Relaxed surfaces of NiPtSi2 (Pmc21)

Miller indices refer to the conventional cell with roughly a = 3.5 Å, b = 5.8 Å, c = 5.4 Å. A slab's termination, or an adsorbate's site, needn't be the most stable one. Unless it was free, the lattice is the bulk crystal's, which may come from another functional.

A (110) slab (8 Ni, 8 Pt and 16 Si atoms), relaxed in r2SCAN:
32
Lattice="5.375 0 0 0 6.7541 0 0 0 25.2059" pbc="T T F"
Si 0.955 3.098 7.273
Si 1.775 6.703 7.348
Pt 2.687 4.531 8.094
Ni 0.038 1.23 8.204
Pt 0.042 5.279 8.323
Ni 2.616 1.813 8.419
Si 4.425 3.129 8.985
Si 3.674 6.683 9.092
Si 1.015 1.553 10.162
Si 1.708 5.143 10.196
Pt 2.712 3.006 10.971
Ni 5.361 6.448 11.026
Ni 2.693 0.2 11.232
Pt 0.016 3.679 11.29
Si 4.428 1.524 12.03
Si 3.675 5.099 12.132
Si 0.987 6.649 13.073
Si 1.741 3.47 13.176
Pt 2.703 1.314 13.916
Ni 0.006 4.793 13.974
Pt 0.024 1.988 14.235
Ni 2.673 5.3 14.179
Si 3.703 3.44 15.044
Si 4.395 6.605 15.01
Si 0.986 5.064 16.114
Si 1.738 1.865 16.221
Ni 5.303 3.181 16.787
Pt 2.73 6.469 16.883
Ni 2.726 3.764 17.002
Pt 0 0.462 17.112
Si 3.642 1.895 17.933
Si 4.463 5.045 17.858

A (111) slab (8 Ni, 8 Pt and 16 Si atoms), relaxed in r2SCAN with the first 14 atoms held:
32
Lattice="6.3859 0 0 1.8618 6.4924 0 0 0 24.3002" pbc="T T F"
Si 1.756 1.177 10.433
Ni 1.856 6.229 10.739
Si 3.341 4.455 10.917
Si 5.88 5.49 10.966
Pt 7.321 3.601 11.056
Si 5.603 1.838 11.232
Pt 3.197 2.24 11.998
Ni 4.118 6.11 12.302
Si 8.142 6.372 13.029
Ni 6.38 4.932 13.335
Si 1.479 3.157 13.514
Si 4.018 4.193 13.562
Pt 5.46 2.303 13.652
Si 3.741 0.541 13.828
Ni 5.696 1.902 7.649
Si 3.469 2.365 7.886
Si 7.533 6.293 8.114
Ni 1.706 0.846 8.286
Si 5.167 5.701 8.266
Pt 2.782 4.692 8.442
Si 1.029 3.041 8.577
Pt 5.059 3.568 9.478
Ni 4.139 0.902 9.719
Pt 1.374 0.955 14.555
Ni 2.255 4.817 14.853
Si 6.294 5.205 15.726
Ni 4.478 3.794 15.822
Pt 3.728 1.146 16.126
Si 2.102 2.909 16.115
Si 6.058 2.208 16.27
Si 3.896 5.869 16.493
Pt 8.019 6.425 16.807

A (102) slab (10 Ni, 10 Pt and 20 Si atoms), relaxed in r2SCAN with the first 16 atoms held:
40
Lattice="5.8076 0 0 0 8.7435 0 0 0 24.3709" pbc="T T F"
Pt 3.302 1.356 10.58
Pt 2.506 5.728 10.58
Si 1.804 3.292 10.902
Si 4.004 7.663 10.902
Si 0.856 0.757 11.349
Si 4.952 5.129 11.349
Ni 5.511 2.724 11.63
Ni 0.296 7.096 11.63
Pt 3.302 4.076 12.7
Pt 2.506 8.448 12.7
Si 4.004 1.64 13.022
Si 1.804 6.011 13.022
Si 0.856 3.477 13.469
Si 4.952 7.848 13.469
Ni 0.296 1.072 13.75
Ni 5.511 5.444 13.75
Si 0.491 3.88 7.296
Si 5.316 8.252 7.296
Ni 0.325 1.615 7.601
Ni 5.483 5.987 7.601
Pt 2.375 3.038 8.516
Pt 3.432 7.409 8.516
Si 1.957 0.556 8.608
Si 3.85 4.927 8.608
Si 4.762 2.523 9.05
Si 1.045 6.895 9.05
Ni 5.549 0.039 9.611
Ni 0.259 4.41 9.611
Pt 2.562 2.402 14.748
Pt 3.245 6.774 14.748
Si 4.072 4.304 15.228
Si 1.735 8.676 15.228
Si 5.037 1.81 15.744
Si 0.771 6.181 15.744
Ni 0.406 3.769 15.756
Ni 5.401 8.141 15.756
Pt 3.274 0.637 16.827
Pt 2.533 5.009 16.827
Si 1.967 2.685 17.187
Si 3.84 7.057 17.187

A (010) slab (12 Ni, 12 Pt and 24 Si atoms), relaxed in r2SCAN with the first 22 atoms held:
48
Lattice="5.375 0 0 0 6.8962 0 0 0 30.6947" pbc="T T F"
Ni 2.68 0 11.41
Ni 2.68 3.448 11.41
Si 0.981 1.724 11.97
Si 0.981 5.172 11.97
Si 4.444 0 12.918
Si 4.444 3.448 12.918
Pt 2.693 1.724 13.62
Pt 2.693 5.172 13.62
Pt 0.005 1.724 14.416
Pt 0.005 5.172 14.416
Si 1.757 0 15.118
Si 1.757 3.448 15.118
Si 3.668 1.724 16.066
Si 3.668 5.172 16.066
Ni 5.368 0 16.625
Ni 5.368 3.448 16.625
Ni 2.68 0 17.218
Ni 2.68 3.448 17.218
Si 0.981 1.724 17.777
Si 0.981 5.172 17.777
Si 4.444 0 18.725
Si 4.444 3.448 18.725
Si 3.854 3.453 7.149
Si 4.637 0.003 7.226
Pt 2.808 1.452 8.032
Pt 2.807 5.451 8.033
Pt 0.061 2.011 8.44
Pt 0.06 4.895 8.448
Si 1.312 0.005 9.125
Si 1.876 3.451 9.202
Si 3.772 1.74 10.248
Si 3.769 5.157 10.25
Ni 0.004 3.449 10.848
Ni 5.323 6.894 10.871
Pt 2.691 1.723 19.405
Pt 2.699 5.175 19.429
Pt 0.011 1.725 20.228
Pt 0.014 5.17 20.189
Si 1.774 0.008 20.883
Si 1.776 3.441 20.882
Si 3.688 5.173 22
Si 4.18 1.725 22.304
Ni 0.119 3.726 22.487
Ni 0.119 6.62 22.487
Ni 2.654 0.198 22.927
Ni 2.654 3.252 22.927
Si 0.983 1.725 23.29
Si 1.595 5.173 23.541
